Relaxed point defects in BaNiO2 (Cmcm)

Each is one defect in a periodic cell, named by the atoms that it adds and removes. Nearby atoms may have rearranged, and its site needn't be the most stable one. Unless it was free, the lattice is the bulk crystal's, which may come from another functional.

One interstitial O atom (Ba12Ni12O25, net moment 4 μB), relaxed in r2SCAN+U with the lattice free:
49
Lattice="0 9.3366 0.0128 8.6321 4.6619 -4.722 17.2646 -0.0259 -18.9128" pbc="T T T"
O 24.675 5.394 -22.462
O 24.282 10.179 -22.439
Ni 23.023 9.381 -21.281
O 21.695 8.525 -20.264
O 21.379 3.87 -20.111
Ba 20.139 10.731 -20.103
Ni 20.11 4.579 -18.926
Ni 17.284 9.316 -18.906
Ba 17.195 3.203 -17.732
O 18.87 5.347 -17.738
Ba 20.255 7.853 -17.746
O 18.539 10.059 -17.731
Ni 17.289 9.306 -16.554
O 15.719 3.863 -15.542
Ba 17.274 6.07 -15.382
O 16.034 8.545 -15.378
Ba 14.39 1.478 -15.184
Ni 14.39 4.559 -14.195
O 14.39 3.037 -12.967
Ba 14.39 7.82 -12.999
O 12.722 9.955 -13.009
O 16.058 9.955 -13.01
O 13.071 5.497 -12.872
O 15.709 5.497 -12.873
Ni 14.39 4.63 -11.786
Ni 11.482 9.271 -11.814
O 9.92 3.872 -10.675
Ba 11.492 6.102 -10.642
O 10.236 8.558 -10.608
O 12.754 8.574 -10.626
O 13.13 3.96 -10.533
Ni 8.671 4.592 -9.47
Ni 11.497 9.329 -9.449
O 9.91 5.36 -8.282
Ba 8.525 7.866 -8.29
O 10.241 10.072 -8.274
Ba 11.586 12.552 -8.262
Ni 8.666 4.61 -7.093
Ba 5.758 6.148 -6.11
O 7.394 3.912 -5.905
Ba 8.656 10.777 -5.909
O 7.018 8.635 -5.799
Ni 5.758 9.453 -4.689
Ba 5.758 3.32 -3.543
O 4.106 5.42 -3.548
O 4.499 10.205 -3.526
Ni 2.859 4.657 -2.376
O 1.596 3.885 -1.218
O 1.28 8.571 -1.152

One interstitial N atom (Ba16NNi16O32, net moment 1 μB), relaxed in r2SCAN+U with the lattice free:
65
Lattice="-5.8048 -9.2365 -0.0002 -5.7659 9.2092 0.0008 -5.786 -0.0134 -9.5558" pbc="T T T"
Ni -8.702 -4.597 -9.549
Ni -11.696 -0.013 -9.525
O -13.231 -3.896 -8.391
Ba -14.487 -1.432 -8.428
O -10.358 0.679 -8.4
O -7.025 0.743 -8.374
Ba -11.56 3.18 -8.397
O -9.947 5.35 -8.371
Ba -11.599 -6.049 -8.305
O -9.96 -3.893 -8.333
O -16.067 0.749 -8.323
O -12.896 0.787 -8.29
O -13.198 5.32 -8.344
Ba -8.654 -1.445 -8.162
Ni -8.692 -4.628 -7.154
Ni -11.595 -0.005 -7.162
Ni -5.775 0.01 -7.172
Ni -8.679 4.614 -7.185
Ba -8.695 -7.79 -6.046
O -9.955 -5.356 -5.959
O -7.428 -5.346 -5.952
Ba -11.575 -3.205 -5.978
Ba -5.79 -3.192 -5.979
O -12.834 -0.75 -5.958
O -10.316 -0.747 -5.989
O -7.048 -0.736 -5.998
O -4.53 -0.733 -5.967
O -9.935 3.867 -5.994
O -7.409 3.876 -6.001
Ba -8.675 1.433 -5.91
Ni -8.698 -4.609 -4.768
Ni -11.561 -0.004 -4.784
Ni -5.81 0.008 -4.794
Ni -8.672 4.595 -4.799
Ba -8.634 7.777 -3.793
O -7.11 0.801 -3.666
Ba -11.579 3.173 -3.651
O -9.966 -3.873 -3.582
O -7.445 -3.883 -3.563
O -12.81 0.729 -3.582
O -4.572 0.692 -3.556
O -10.281 0.763 -3.633
Ba -5.774 3.194 -3.559
O -9.94 5.329 -3.62
O -7.412 5.334 -3.608
Ba -8.702 -1.419 -3.527
Ni -8.72 -4.628 -2.388
Ni -11.514 0.028 -2.4
Ni -5.91 0.001 -2.431
Ni -8.682 4.626 -2.404
O -7.464 -5.388 -1.199
O -4.181 -5.299 -1.199
Ba -5.864 -3.286 -1.201
O -3.634 -1.171 -1.2
N -4.874 -0.769 -1.2
O -10.254 -0.707 -1.2
O -7.221 -0.69 -1.2
O -1.144 -0.651 -1.2
Ba -2.818 1.415 -1.199
Ba -8.722 1.49 -1.199
O -7.419 3.913 -1.198
O -4.181 3.879 -1.198
Ba -5.82 6.077 -1.2
Ni -11.514 0.028 0
Ni -2.915 4.609 -0.009

One interstitial H atom (Ba16HNi16O32, net moment 3 μB), relaxed in r2SCAN+U with the lattice free:
65
Lattice="-5.7211 -9.2802 0.0002 -5.7296 9.2855 0.0001 -5.725 0.0027 -9.4902" pbc="T T T"
Ni -14.303 -4.605 -9.471
Ni -8.585 -4.637 -9.468
Ni -11.407 0.021 -9.458
Ba -14.342 -1.398 -8.357
Ba -11.455 -6.037 -8.294
O -9.838 -3.869 -8.282
O -13.061 -3.842 -8.283
O -12.68 0.736 -8.277
O -7.032 0.829 -8.275
Ba -11.447 3.214 -8.27
O -13.051 5.385 -8.274
O -9.855 5.402 -8.291
O -10.179 0.749 -8.242
O -15.864 0.879 -8.236
Ba -8.595 -1.427 -8.041
Ni -5.721 0.06 -7.151
Ni -8.587 -4.626 -7.095
Ni -11.445 0.011 -7.063
Ni -8.594 4.679 -7.102
Ba -8.587 -7.798 -5.955
O -6.973 -0.716 -5.96
O -4.472 -0.723 -5.974
O -9.851 -5.357 -5.902
O -7.329 -5.359 -5.906
Ba -11.457 -3.2 -5.907
Ba -5.732 -3.202 -5.919
O -12.698 -0.714 -5.866
O -10.198 -0.72 -5.851
Ba -8.591 1.485 -5.871
O -9.855 3.927 -5.924
O -7.334 3.924 -5.919
Ni -5.72 0.008 -4.763
Ni -8.59 -4.604 -4.723
Ni -11.447 0.063 -4.675
Ni -8.592 4.657 -4.731
Ba -8.599 7.856 -3.784
O -4.454 0.746 -3.584
O -12.757 0.831 -3.551
O -10.139 0.877 -3.59
Ba -5.722 3.211 -3.556
O -7.326 5.382 -3.551
O -9.851 -3.881 -3.535
O -7.336 -3.845 -3.542
Ba -8.617 -1.4 -3.468
O -6.955 0.733 -3.549
Ba -11.46 3.246 -3.531
O -9.842 5.414 -3.544
Ni -8.578 -4.608 -2.354
Ni -5.682 0.019 -2.368
Ni -8.589 4.646 -2.357
Ni -11.473 0.05 -2.317
O -4.124 -5.37 -1.168
O -7.309 -5.328 -1.168
Ba -5.675 -3.167 -1.168
H -2.588 -1.055 -1.168
O -1.611 -1.131 -1.168
O -10.201 -0.903 -1.167
O -6.933 -0.71 -1.168
O -4.395 -0.704 -1.168
Ba -8.618 1.443 -1.168
Ba -2.854 1.526 -1.168
O -7.345 3.863 -1.168
O -4.101 3.886 -1.168
Ba -5.737 6.02 -1.168
Ni -5.744 -9.235 -0.019

One interstitial He atom (Ba16HeNi16O32), relaxed in r2SCAN+U with the lattice free:
65
Lattice="-5.7352 -9.2418 0 -5.7355 9.242 0 5.7353 -0.0001 -9.5138" pbc="T T T"
Ni -5.718 0.008 -9.512
Ni -0.012 0.008 -9.511
Ni -2.864 4.561 -9.505
Ba -0.004 -6.054 -8.338
O -1.605 -3.88 -8.326
O 1.614 -3.894 -8.334
Ba -2.865 -1.433 -8.345
O -4.463 0.742 -8.308
O -1.267 0.742 -8.308
O 1.253 0.736 -8.321
O 4.488 0.735 -8.321
Ba 0.011 3.188 -8.338
O -1.608 5.348 -8.334
O 1.611 5.362 -8.326
Ba 2.871 -1.413 -8.197
Ni -2.864 -4.619 -7.137
Ni -5.727 -0.005 -7.133
Ni -0.002 -0.005 -7.133
Ni -2.864 4.621 -7.135
O -6.994 -0.749 -5.952
O 1.265 -0.749 -5.952
Ba -2.865 1.443 -5.995
Ba -2.864 -7.799 -5.897
O -4.122 -5.36 -5.948
O -1.606 -5.36 -5.948
Ba -5.732 -3.21 -5.946
Ba 0.003 -3.21 -5.946
O -4.471 -0.749 -5.941
O -1.259 -0.749 -5.941
O -4.123 3.882 -5.944
O -1.606 3.882 -5.944
Ni -2.864 -4.621 -4.757
Ni -5.738 -0.005 -4.759
Ni 0.008 -0.005 -4.759
Ni -2.864 4.623 -4.755
Ba -2.865 -1.413 -3.695
O -4.121 -3.894 -3.558
O -1.608 -3.894 -3.558
O -7.002 0.742 -3.584
O -4.482 0.736 -3.571
O -1.247 0.736 -3.571
O 1.273 0.742 -3.584
Ba -5.725 3.188 -3.554
Ba -0.005 3.188 -3.554
O -4.124 5.362 -3.566
O -1.605 5.362 -3.566
Ba -2.865 7.809 -3.548
Ni -2.864 -4.681 -2.387
Ni -5.747 0.008 -2.381
Ni 0.018 0.008 -2.381
Ni -2.864 4.622 -2.377
O -7.34 -5.358 -1.189
O -4.129 -5.4 -1.189
Ba -5.721 -3.193 -1.189
He -2.864 -2.399 -1.189
O -10.198 -0.744 -1.189
O -7.002 -0.745 -1.189
O -4.502 -0.705 -1.189
O -1.227 -0.705 -1.189
Ba -8.6 1.42 -1.189
Ba -2.864 1.405 -1.189
O -7.335 3.842 -1.189
O -4.124 3.884 -1.189
Ba -5.742 6.049 -1.189
Ni -8.6 -4.62 -0.001

One interstitial C atom (Ba16CNi16O32), relaxed in r2SCAN+U with the lattice free:
65
Lattice="-5.805 -9.2681 -0.0028 -5.7276 9.218 -0.0019 5.7714 0.0238 -9.5515" pbc="T T T"
Ni -0.044 0.027 -9.548
O -1.651 -3.898 -8.407
Ba -2.874 -1.414 -8.435
O 1.247 0.73 -8.377
O 4.532 0.776 -8.38
Ba 0.019 3.206 -8.407
O -1.605 5.356 -8.365
O 1.637 5.39 -8.379
Ba -0.013 -6.048 -8.291
O 1.601 -3.88 -8.349
O -4.477 0.746 -8.341
O -1.32 0.826 -8.292
Ba 2.909 -1.418 -8.145
Ni -2.901 -4.617 -7.197
Ni -5.751 -0.016 -7.184
Ni -0.017 0.023 -7.179
Ni -2.857 4.612 -7.171
Ba -2.866 1.441 -6.056
O -4.155 -5.364 -6.005
O -1.631 -5.349 -6.012
Ba -5.764 -3.214 -6.002
Ba 0.003 -3.188 -5.981
O -7.023 -0.763 -6.006
O -4.506 -0.755 -5.982
O -1.256 -0.738 -5.978
O 1.26 -0.729 -6.001
O -4.117 3.879 -5.978
O -1.593 3.894 -5.97
Ba -2.904 -7.802 -5.927
Ni -2.896 -4.631 -4.811
Ni -5.784 0 -4.806
Ni 0.015 0.01 -4.799
Ni -2.863 4.627 -4.785
Ba -2.86 -1.442 -3.833
O -7.088 0.804 -3.693
Ba 0.024 3.195 -3.691
O -4.167 -3.906 -3.632
O -1.645 -3.887 -3.615
O -4.521 0.707 -3.607
O -1.236 0.751 -3.6
O 1.288 0.771 -3.641
Ba -5.748 3.181 -3.577
O -1.614 5.345 -3.574
O -4.13 5.366 -3.601
Ba -2.836 7.831 -3.547
Ni -2.912 -4.616 -2.418
Ni -5.814 0.001 -2.438
Ni 0.05 0.048 -2.413
Ni -2.896 4.61 -2.405
O -7.448 -5.428 -1.215
O -4.169 -5.352 -1.215
Ba -5.883 -3.352 -1.215
O -3.716 -1.409 -1.213
O -7.106 -0.796 -1.218
O -10.223 -0.736 -1.217
C -4.729 -0.694 -1.216
O -1.173 -0.652 -1.214
Ba -8.641 1.443 -1.216
Ba -2.751 1.464 -1.215
O -7.376 3.893 -1.215
O -4.16 3.886 -1.214
Ba -5.794 6.077 -1.217
Ni -2.914 -4.615 -0.011
Ni -11.485 -0.001 -0.019
Ni -2.898 4.611 -0.022

One interstitial Cl atom (Ba16ClNi16O32, net moment 5 μB), relaxed in r2SCAN+U with the lattice free:
65
Lattice="-5.7235 -9.2598 -0.0516 -5.87 9.3604 -0.1005 5.6876 -0.0177 -9.5142" pbc="T T T"
Ni -2.903 -4.611 -9.561
Ni -5.818 0.125 -9.607
Ba -0.046 -6.183 -8.601
Ba -2.971 -1.366 -8.479
O -1.73 5.323 -8.457
O 1.616 -3.977 -8.379
O 1.164 0.692 -8.396
O -1.672 -3.888 -8.345
O -4.55 0.817 -8.253
O -1.361 0.759 -8.346
O 1.538 5.341 -8.312
O 4.392 0.646 -8.155
Ba -0.098 3.137 -8.239
Ba 2.792 -1.519 -7.978
Ni -3.015 4.621 -7.275
Ni -2.936 -4.656 -7.186
Ni -0.099 -0.063 -7.222
Ni -5.886 -0.031 -7.223
Ba -0.066 -3.302 -6.06
Ba -3.008 1.475 -6.068
O -1.762 3.903 -6.083
Ba -2.895 -7.901 -5.955
O -4.201 -5.426 -6.032
O -1.701 -5.444 -6.015
Ba -5.874 -3.254 -5.955
O -7.156 -0.802 -6.036
O -4.642 -0.784 -6.038
O -1.358 -0.814 -6.047
O 1.153 -0.847 -6.039
O -4.265 3.951 -6.032
Ni -2.94 -4.689 -4.85
Ni -0.079 -0.073 -4.855
Ni -5.911 0.001 -4.87
Ni -2.983 4.646 -4.846
Ba -3.033 -1.385 -3.989
O -1.655 -3.91 -3.771
O -1.376 0.714 -3.754
O 1.279 0.72 -3.807
O -4.162 -3.885 -3.675
O -7.171 0.805 -3.718
O -4.648 0.801 -3.74
Ba -5.861 3.236 -3.731
O -1.696 5.374 -3.666
O -4.209 5.337 -3.596
Ba -3.023 7.857 -3.556
Ba -0.09 3.098 -3.366
Ni -2.858 -4.588 -2.514
Ni 0.017 0.033 -2.459
Ni -5.892 0.115 -2.501
Ni -2.903 4.665 -2.421
O -7.471 4.003 -1.457
Ba -8.836 1.512 -1.377
O -7.342 -5.196 -1.267
O -4.082 -5.247 -1.296
Ba -5.693 -3.065 -1.25
Cl -1.757 -1.337 -1.259
O -7.122 -0.623 -1.274
O -4.629 -0.574 -1.349
O -4.556 8.384 -1.301
O -5.783 -7.742 -1.249
Ba -2.896 1.48 -1.188
O -4.093 3.858 -1.183
Ba -5.613 5.927 -1.119
Ni -8.679 4.734 -0.194
Ni -5.826 0.082 -0.094

One interstitial Al atom (AlBa16Ni16O32, net moment 5 μB), relaxed in r2SCAN+U with the lattice free:
65
Lattice="-5.7967 -9.2633 -0.1543 -5.7793 9.2492 -0.0204 5.6603 -0.0639 -9.6352" pbc="T T T"
Ni -0.173 0.069 -9.701
Ni 2.793 -4.456 -9.536
Ba 2.666 -1.501 -8.664
O -1.812 -3.894 -8.579
O -4.695 0.667 -8.556
O 1.297 -3.849 -8.45
O 1.084 0.753 -8.493
O 1.482 5.356 -8.458
O -1.436 0.694 -8.436
O 4.362 0.697 -8.443
Ba -0.199 3.211 -8.383
O -1.614 5.609 -8.402
Ba -0.172 -6.064 -8.29
Ba -3.033 -1.505 -8.295
Ni -3.067 -4.667 -7.385
Ni -5.964 -0.056 -7.383
Ni -0.152 -0.06 -7.287
Ni -3.064 4.539 -7.277
O -1.714 -5.5 -6.408
Ba 2.714 1.358 -6.409
O -4.361 -5.473 -6.267
O -4.701 -0.794 -6.201
Ba -0.231 6.039 -6.221
O -1.383 -0.808 -6.07
O 1.12 -0.808 -6.13
O -7.2 -0.736 -6.142
O -1.724 3.733 -6.054
Ba -0.139 -3.286 -5.974
Ba -3.045 1.349 -6.016
O -4.324 3.749 -5.895
Ni -5.909 -0.045 -4.971
Ni -2.911 -5.142 -4.891
Ni -0.093 -0.094 -4.894
Ni -2.951 4.569 -4.882
Ba -0.209 3.085 -3.934
O -7.13 0.748 -3.758
O -4.608 0.654 -3.792
O -1.626 5.359 -3.757
Ni -2.963 -7.431 -3.657
O -1.626 -3.998 -3.718
O -1.326 0.661 -3.661
O 1.205 0.653 -3.734
O -4.128 5.376 -3.66
Ba -2.926 7.814 -3.664
Ba -5.625 3.169 -3.593
Ba -2.911 -1.414 -3.422
O -3.768 -5.764 -2.994
Ni -5.862 0.066 -2.513
Ni -2.843 4.697 -2.465
Al -2.587 -4.619 -2.393
Ni -0.021 0.03 -2.444
O -3.29 -3.27 -1.528
O -7.389 -5.243 -1.37
O -10.337 -0.636 -1.388
O -7.088 -0.609 -1.253
O -4.586 -0.511 -1.291
O -4.108 3.988 -1.259
O -1.27 -0.63 -1.214
O -7.397 3.824 -1.16
Ba -2.839 1.564 -1.106
Ba -5.881 -3.055 -1.047
Ba -5.714 6.152 -1.037
Ba -8.694 1.425 -0.848
Ni -5.819 -9.19 -0.157
Ni -8.687 -4.551 -0.175

One interstitial B atom (BBa16Ni16O32, net moment 3 μB), relaxed in r2SCAN+U with the lattice free:
65
Lattice="-5.8158 -9.3045 -0.1088 -5.808 9.2995 0.0881 5.7947 -0.0995 -9.4321" pbc="T T T"
Ni 0.002 -9.347 -9.529
Ni -2.894 -4.693 -9.412
Ni 0.004 -0.023 -9.425
Ba 0.035 -6.164 -8.302
O 1.564 -3.811 -8.275
Ba 2.919 -1.492 -8.277
O -4.54 0.679 -8.251
O 1.272 0.729 -8.254
O -1.604 5.409 -8.304
O -4.147 -3.96 -8.211
O -1.647 -3.959 -8.186
Ba -2.902 -1.462 -8.191
O -1.26 0.713 -8.239
O 4.55 0.717 -8.249
Ba 0.004 3.173 -8.175
Ni -5.816 -0.051 -7.085
Ni 0.013 -0.046 -7.079
Ni -2.906 4.647 -7.15
Ni -2.912 -4.734 -7.006
Ba -2.902 -7.922 -5.987
O -4.247 -5.576 -5.977
Ba 0.031 -3.26 -5.997
Ba -5.8 -3.233 -5.953
Ba -2.909 1.356 -5.972
O -1.649 3.856 -5.968
O -7.075 -0.805 -5.897
O -4.542 -0.786 -5.921
O -1.259 -0.816 -5.922
O 1.276 -0.82 -5.906
O -4.15 3.857 -5.947
O -1.629 -5.48 -5.82
Ni 0.005 -0.082 -4.731
Ni -5.803 -0.05 -4.73
Ni -2.896 4.594 -4.745
Ni -2.98 -4.735 -4.612
O -4.317 -3.584 -3.793
Ba -0.178 3.086 -3.778
Ba -5.651 3.128 -3.683
O -7.066 0.701 -3.559
O -4.534 0.722 -3.565
O -1.259 0.702 -3.569
O 1.272 0.685 -3.575
O -1.649 5.321 -3.552
O -4.137 5.332 -3.549
Ba -2.883 7.806 -3.54
Ba -2.92 -1.412 -3.404
O -1.437 -3.791 -3.248
Ni -3.974 -4.741 -2.443
B -2.026 -4.643 -2.375
Ni -5.797 0.005 -2.359
Ni 0.013 -0.005 -2.362
Ni -2.886 4.656 -2.308
O -7.213 3.79 -1.452
Ba -8.716 1.402 -1.299
O -7.45 -5.311 -1.185
O -10.338 -0.72 -1.181
O -4.525 -0.684 -1.157
O -1.247 -0.695 -1.151
O -7.054 -0.721 -1.148
Ba -2.874 1.503 -1.064
O -4.122 3.976 -1.057
O -4.302 -5.745 -1.01
Ba -5.935 -3.101 -0.976
Ba -5.646 6.184 -0.934
Ni -2.93 -4.557 -0.208
